Crystal record: Zn6TiO8 (Fm-3m)

Zn6TiO8 was built from Mg6TiO8 (Fm-3m; itself a constructed crystal) by replacing Mg by Zn.

VASP relaxed the cell in HSE06, with PBE PAW potentials (O, Ti_sv, Zn), a 520 eV cutoff, Gaussian smearing of 0.02 eV, 25% exact exchange screened at 0.2 1/Å, and energies, forces and stresses corrected to twice the k-points along each axis by r2SCAN's change. That geometry also served for RPA@r2SCAN (VASP). A copy was also relaxed with r2SCAN (VASP).

Computing times, on virtual CPUs of a shared Intel Xeon server
Method | k-points | One run
HSE06 (VASP) | 3×3×3 | 7.7 min on 16 CPUs
r2SCAN (VASP) | 6×6×6 | 4.1 min on 4 CPUs
mBJ (VASP) | 6×6×6 | 22 min on 1 CPU
TM (VASP) | 6×6×6 | 2.8 min on 12 CPUs
B1WC (VASP) | 3×3×3 | 3.4 min on 16 CPUs
RPA@r2SCAN (VASP) | n/a | 1.7 h on 16 CPUs
HSE06+BSE (VASP) | 5×5×5 | 29 min on 16 CPUs
One run is the wall time to compute the 15-atom cell from scratch, at fixed geometry with those k-points, plus any analysis of its bands, orbitals and charges, which differs between methods. Semilocal runs correct the energies, forces and stresses of HSE06 (VASP) for a coarse k-mesh, and a single run's time leaves them out. The time of a method with +BSE in its name includes its semilocal bands and screening, but not the run whose gap it borrows. The RPA's time for a cell covers about twenty starts of its program, on the primitive cell and several k-meshes, which count as one run.

The RPA's numerical error is about 5 meV per atom in a crystal with a clear gap and 15 in one without, or at times three times that, so it doesn't resolve smaller differences. The HSE06 k-mesh is coarse, which can put its gap about 0.05 eV off.

Property | HSE06 | r2SCAN | RPA@r2SCAN
Band gap (eV) | 3.19 | 2.07 | n/a
Formation energy (eV/atom) | −1.758 | −1.874 | −1.911
Volume per atom (Å³) | 10.46 | 10.40 | n/a
Harmonic-mean electron mass (m_e) | n/a | 0.266 | n/a

In HSE06 the gap is direct; the valence edge is mainly O p and Zn d; the conduction edge is mainly Zn s and O s. Excitons were added by the Bethe-Salpeter equation (HSE06+BSE, in VASP), on r2SCAN bands moved rigidly to the gap of HSE06. The equation's k-mesh and limited bands can put its refractive index 5% off, or 10% near the absorption edge. HSE06's gap is often 1 to 3 eV too narrow in a wide-gap crystal, and about 1 eV in a thin film, which puts the excitons too low by as much, and an index up to 15% too high. In HSE06+BSE, the mean refractive index at 589 nm is 2.21.

At 0 K, the machine-learned potential SevenNet-0 finds no imaginary vibration at the zone centre.

The crystal is cubic (Fm-3m). Its primitive cell in POSCAR format:
Zn6TiO8
1.0
0 4.2806 4.2806
4.2806 0 4.2806
4.2806 4.2806 0
O Zn Ti
8 6 1
Direct
0.25 0.25 0.25
0.75 0.75 0.75
0.7713 0.2287 0.2287
0.2287 0.7713 0.7713
0.2287 0.7713 0.2287
0.7713 0.2287 0.7713
0.2287 0.2287 0.7713
0.7713 0.7713 0.2287
0.5 0 0
0.5 0 0.5
0 0.5 0.5
0 0.5 0
0.5 0.5 0
0 0 0.5
0 0 0